Relaxed structures: Pa-3 PdAs2(111) on Fm-3m Cu(111)

1 cell of PdAs2(111) on 12 of Cu(111), with [10-1] along [1-21]; the film is strained by +2.9% and +2.9% in the plane and −2.7% along its normal. The learned potential PET-MAD placed the film on the substrate, for up to three pairs of terminations. DFT then relaxed up to 6 Å on each side of the interface, with the rest of the substrate held and the rest of the film rigid, and the same atoms of each slab alone.

The interface (32 As, 72 Cu and 16 Pd atoms), relaxed in r2SCAN+rVV10:
120
Lattice="0 8.7432 0 -7.5718 -4.3716 0 0 0 38.4" pbc="T T F"
Cu -5.047 -1.462 6.98
Cu -6.309 0.724 6.98
Cu -3.785 0.724 6.98
Cu -1.261 0.724 6.98
Cu -5.047 2.909 6.98
Cu -2.523 2.909 6.98
Cu 0.001 2.909 6.98
Cu -6.309 5.095 6.98
Cu -3.785 5.095 6.98
Cu -1.261 5.095 6.98
Cu -2.523 7.281 6.98
Cu 0.001 7.281 6.98
Cu -6.31 -0.734 9.007
Cu -3.786 -0.734 9.007
Cu -5.048 1.452 9.007
Cu -2.524 1.452 9.007
Cu 0 1.452 9.007
Cu -6.31 3.638 9.007
Cu -3.786 3.638 9.007
Cu -1.262 3.638 9.007
Cu -5.048 5.823 9.007
Cu -2.524 5.823 9.007
Cu 0 5.823 9.007
Cu -1.262 8.009 9.007
Cu -7.567 -4.369 11.04
Cu -6.305 -2.184 11.04
Cu -3.781 -2.184 11.04
Cu -7.567 0.002 11.04
Cu -5.043 0.002 11.04
Cu -2.519 0.002 11.04
Cu -6.305 2.188 11.04
Cu -3.781 2.188 11.04
Cu -1.257 2.188 11.04
Cu -5.043 4.374 11.04
Cu -2.519 4.374 11.04
Cu -1.257 6.559 11.04
Cu -7.563 -1.457 13.097
Cu -5.045 -1.462 13.085
Cu -6.289 0.723 13.1
Cu -3.776 0.743 13.083
Cu -1.256 0.738 13.081
Cu -7.557 2.911 13.084
Cu -5.039 2.918 13.108
Cu -2.515 2.932 13.095
Cu -6.314 5.092 13.094
Cu -3.787 5.099 13.082
Cu -1.249 5.1 13.088
Cu -2.517 7.287 13.066
Cu -5.066 -2.925 15.129
Cu -3.777 -0.713 15.093
Cu -7.54 1.443 15.129
Cu -2.512 1.49 15.123
Cu -2.527 5.831 15.096
Cu -1.245 8.013 15.092
Cu -6.296 -0.737 15.16
Cu -5.024 1.459 15.162
Cu -0.002 1.459 15.159
Cu -6.309 3.634 15.165
Cu -3.777 3.66 15.16
Cu -1.24 3.654 15.161
Cu -2.507 0.039 17.084
Cu -3.807 6.539 17.094
Cu -1.221 6.546 17.088
Cu -6.321 -2.216 17.218
Cu -7.52 -0.001 17.225
Cu -5.026 0.034 17.203
Cu -6.314 2.167 17.212
Cu -3.747 2.188 17.206
Cu -1.269 2.221 17.213
Cu -7.539 4.354 17.201
Cu -5.043 4.39 17.209
Cu -2.533 4.368 17.195
As -2.521 -1.442 18.982
Pd -5.022 -1.48 19.336
Pd -1.296 0.738 19.333
Pd -5.039 2.915 19.302
Pd -1.237 5.144 19.343
As -7.566 -1.452 19.445
As -3.227 1.767 20.485
As -6.946 1.934 20.488
As -4.939 5.064 20.474
As -4.361 -0.23 21.37
As -2.649 5.1 21.373
As -0.546 8.291 21.372
As -7.559 -1.444 22.011
Pd -6.292 -3.613 22.607
Pd -6.319 0.75 22.61
Pd -2.504 2.914 22.603
Pd -2.515 -1.439 22.658
As -5.038 2.929 23.075
As -4.483 -2.432 23.898
As -2.389 0.756 23.896
As -0.673 6.098 23.892
As -5.612 -0.448 24.704
As -0.101 0.743 24.705
As -1.828 4.12 24.704
As -5.037 2.929 25.5
Pd -7.563 -1.443 25.98
Pd -3.776 0.741 25.98
Pd -7.561 2.93 25.98
Pd -3.776 5.114 25.981
As -2.513 -1.445 26.462
As -5.71 -2.566 27.297
As -7.516 0.722 27.294
As -1.887 1.883 27.296
As -5.19 0.709 28.023
As -3.043 3.903 28.023
As -6.887 4.171 28.024
As -2.514 -1.442 28.942
Pd -5.042 2.929 29.165
Pd -5.081 -1.315 29.458
Pd -1.123 0.719 29.461
Pd -1.343 5.014 29.457
As -7.563 -1.443 30.076
As -3.215 1.817 30.57
As -6.919 1.909 30.558
As -4.995 5.063 30.57
As -5.103 0.405 31.442
As -2.824 4.145 31.442
As -7.205 4.241 31.452

The strained slab of Pa-3 PdAs2(111) alone (32 As and 16 Pd atoms), relaxed in r2SCAN+rVV10:
48
Lattice="0 8.7432 0 -7.5718 -4.3716 0 0 0 25.92" pbc="T T F"
As -2.532 -1.454 6.66
Pd -4.965 -1.448 7.235
Pd -1.318 0.658 7.236
Pd -5.041 2.901 7.236
Pd -1.314 5.167 7.247
As -0.012 2.913 7.391
As -4.99 5.099 8.24
As -6.961 1.849 8.261
As -3.176 1.787 8.285
As -4.293 -0.192 9.19
As -2.733 5.139 9.185
As -0.538 8.195 9.177
As -7.561 -1.448 9.826
Pd -6.292 -3.615 10.421
Pd -6.317 0.735 10.428
Pd -2.505 2.925 10.43
Pd -2.52 -1.439 10.491
As -5.039 2.928 10.906
As -4.488 -2.432 11.737
As -2.384 0.759 11.74
As -0.67 6.096 11.73
As -5.611 -0.447 12.534
As -0.1 0.744 12.535
As -1.828 4.12 12.533
As -5.036 2.929 13.33
Pd -7.562 -1.442 13.809
Pd -3.775 0.742 13.809
Pd -7.56 2.931 13.81
Pd -3.775 5.115 13.811
As -2.512 -1.444 14.292
As -5.709 -2.565 15.126
As -7.516 0.723 15.124
As -1.887 1.884 15.125
As -5.189 0.71 15.852
As -3.042 3.904 15.853
As -6.886 4.172 15.854
As -2.513 -1.441 16.771
Pd -5.041 2.93 16.995
Pd -5.08 -1.315 17.288
Pd -1.122 0.719 17.29
Pd -1.342 5.014 17.287
As -7.562 -1.442 17.906
As -3.214 1.817 18.4
As -6.918 1.909 18.388
As -4.994 5.064 18.4
As -5.102 0.406 19.272
As -2.823 4.146 19.271
As -7.204 4.242 19.282

The strained slab of Pa-3 PdAs2(111) alone (32 As and 16 Pd atoms), relaxed in r2SCAN+rVV10:
48
Lattice="0 8.7432 0 -7.5718 -4.3716 0 0 0 25.6" pbc="T T F"
As -5.192 -1.521 6.888
As -1.258 0.899 6.872
As -1.136 5.047 6.868
As -5.027 2.93 7.158
Pd -3.755 0.758 7.748
Pd -7.566 -1.44 7.762
Pd -3.813 5.129 7.764
Pd -0.022 7.262 7.754
As -2.541 -1.446 8.151
As -7.541 -3.69 9.006
As -5.644 -0.266 9.023
As -1.96 4.021 9.016
As -6.863 1.767 9.78
As -3.124 1.945 9.784
As -5.171 5.085 9.781
As -2.532 -1.448 10.605
Pd -5.052 -1.476 11.109
Pd -1.299 0.754 11.104
Pd -5.053 2.928 11.098
Pd -1.242 5.135 11.108
As -0.01 2.927 11.593
As -4.949 0.742 12.388
As -7.009 3.926 12.386
As -3.217 4.117 12.387
As -2.647 0.745 13.211
As -4.372 6.109 13.212
As -0.587 6.304 13.212
As -0.012 2.928 14.008
Pd -6.339 -3.654 14.493
Pd -2.536 -1.442 14.504
Pd -6.292 0.74 14.494
Pd -2.548 2.955 14.494
As -5.06 2.929 15.012
As -4.466 -0.469 15.831
As -0.722 -0.261 15.829
As -2.413 5.14 15.831
As -5.649 -2.526 16.585
As -1.918 1.791 16.588
As -0.041 5.15 16.589
As -5.063 2.931 17.477
Pd -3.828 0.73 17.841
Pd -0.009 2.927 17.846
Pd -3.77 5.096 17.843
Pd -0.011 7.332 17.843
As -2.536 -1.44 18.355
As -6.432 -3.565 18.734
As -6.315 0.599 18.733
As -2.413 3.002 18.732

The interface (32 As, 72 Cu and 16 Pd atoms), relaxed in r2SCAN+rVV10:
120
Lattice="0 8.7432 0 -7.5718 -4.3716 0 0 0 38.4" pbc="T T F"
Cu -5.047 -1.462 6.975
Cu -6.309 0.724 6.975
Cu -3.785 0.724 6.975
Cu -1.261 0.724 6.975
Cu -5.047 2.909 6.975
Cu -2.523 2.909 6.975
Cu 0.001 2.909 6.975
Cu -6.309 5.095 6.975
Cu -3.785 5.095 6.975
Cu -1.261 5.095 6.975
Cu -2.523 7.281 6.975
Cu 0.001 7.281 6.975
Cu -6.31 -0.734 9.002
Cu -3.786 -0.734 9.002
Cu -5.048 1.452 9.002
Cu -2.524 1.452 9.002
Cu 0 1.452 9.002
Cu -6.31 3.638 9.002
Cu -3.786 3.638 9.002
Cu -1.262 3.638 9.002
Cu -5.048 5.823 9.002
Cu -2.524 5.823 9.002
Cu 0 5.823 9.002
Cu -1.262 8.009 9.002
Cu -7.567 -4.369 11.035
Cu -6.305 -2.184 11.035
Cu -3.781 -2.184 11.035
Cu -7.567 0.002 11.035
Cu -5.043 0.002 11.035
Cu -2.519 0.002 11.035
Cu -6.305 2.188 11.035
Cu -3.781 2.188 11.035
Cu -1.257 2.188 11.035
Cu -5.043 4.374 11.035
Cu -2.519 4.374 11.035
Cu -1.257 6.559 11.035
Cu -6.312 -3.628 13.092
Cu -5.032 -1.447 13.077
Cu -6.299 0.728 13.069
Cu -3.755 0.734 13.091
Cu -1.244 0.739 13.106
Cu -7.57 2.916 13.069
Cu -5.039 2.918 13.064
Cu -2.517 2.903 13.107
Cu -0.001 2.925 13.107
Cu -3.785 5.104 13.074
Cu -1.261 5.087 13.093
Cu -2.514 7.275 13.08
Cu -5.053 -2.863 15.125
Cu -6.28 -0.725 15.118
Cu -3.724 -0.735 15.125
Cu -7.541 1.453 15.102
Cu -5.041 1.473 15.099
Cu -6.314 3.619 15.101
Cu -3.788 3.657 15.112
Cu -2.543 5.785 15.126
Cu -1.263 7.997 15.11
Cu -7.549 -2.849 15.199
Cu -2.466 1.42 15.218
Cu -1.312 3.62 15.204
Cu -0.009 0.039 17.047
Cu -5.124 4.463 17.05
Cu -4.919 0.031 17.056
Cu -3.756 2.2 17.074
Cu -0.017 4.341 17.069
Cu -1.288 6.447 17.055
Cu -3.778 6.56 17.185
Cu -6.285 -2.118 17.437
Cu -2.472 -0.019 17.431
Cu -2.57 4.362 17.444
Cu -1.257 2.194 17.495
Cu -6.312 2.203 17.553
As -6.255 0.053 18.976
As -4.466 3.346 18.995
As -0.656 7.65 18.97
As -3.815 -0.031 19.522
As -5.622 5.487 19.527
As -1.908 5.552 19.528
As -1.255 2.222 20.064
Pd -3.782 -2.167 20.884
Pd -7.563 -4.281 20.965
Pd -3.722 2.175 20.965
Pd -0.06 4.382 20.964
As -6.314 2.217 21.438
As -5.744 -1.146 22.203
As -1.932 -0.969 22.204
As -3.673 4.38 22.2
As -6.868 -3.129 23.032
As -3.07 1.006 23.027
As -1.398 4.383 23.031
As -6.303 2.211 23.844
Pd -5.038 0.022 24.305
Pd -1.254 2.21 24.305
Pd -5.042 4.394 24.306
Pd -1.254 6.58 24.307
As -3.777 -2.165 24.787
As -6.984 -0.975 25.581
As -1.144 0.022 25.582
As -3.204 3.205 25.581
As -4.354 1.212 26.407
As -6.414 4.396 26.406
As -0.567 5.389 26.406
As -3.778 -2.164 27.204
Pd -6.307 -2.176 27.688
Pd -2.525 0.032 27.69
Pd -6.303 2.209 27.657
Pd -2.502 4.394 27.689
As -1.255 2.206 28.297
As -6.132 0.015 28.965
As -4.484 3.448 28.964
As -0.716 7.531 28.968
As -3.838 0.011 29.853
As -5.623 5.441 29.852
As -1.869 5.547 29.853
As -1.253 2.209 30.735
Pd -3.776 -2.159 30.898
Pd -7.542 0.115 30.951
Pd -3.864 2.18 30.955
Pd -7.488 4.333 30.953
As -6.298 2.208 31.476

The strained slab of Pa-3 PdAs2(111) alone (32 As and 16 Pd atoms), relaxed in r2SCAN+rVV10:
48
Lattice="0 8.7432 0 -7.5718 -4.3716 0 0 0 25.92" pbc="T T F"
As -1.546 -0.883 6.715
As -2.8 3.418 6.66
As -5.991 -0.905 6.897
As -5.606 5.486 7.473
As -3.741 -0.044 7.633
As -1.832 5.522 7.691
As -1.228 2.345 8.158
Pd -0.13 0.04 8.65
Pd -7.436 0.034 8.809
Pd -3.704 2.274 8.794
Pd -3.777 6.514 8.943
As -6.261 2.291 9.123
As -5.722 -1.191 10.136
As -1.92 -0.965 10.106
As -3.676 4.34 10.12
As -6.913 -3.199 10.838
As -3.094 1.044 10.895
As -1.336 4.398 10.895
As -6.305 2.234 11.589
Pd -5.04 0.029 12.167
Pd -1.256 2.216 12.167
Pd -5.044 4.401 12.168
Pd -1.256 6.587 12.168
As -3.779 -2.158 12.649
As -6.986 -0.968 13.444
As -1.146 0.029 13.444
As -3.206 3.212 13.443
As -4.356 1.219 14.269
As -6.416 4.403 14.268
As -0.569 5.396 14.268
As -3.781 -2.157 15.066
Pd -6.305 2.216 15.519
Pd -6.309 -2.17 15.55
Pd -2.528 0.039 15.552
Pd -2.504 4.401 15.551
As -1.257 2.213 16.159
As -6.134 0.021 16.827
As -4.487 3.455 16.826
As -0.718 7.538 16.83
As -3.84 0.018 17.715
As -5.625 5.447 17.714
As -1.871 5.554 17.715
As -1.255 2.216 18.597
Pd -3.778 -2.152 18.76
Pd -7.545 0.122 18.813
Pd -3.866 2.187 18.817
Pd -7.49 4.34 18.815
As -6.301 2.215 19.338
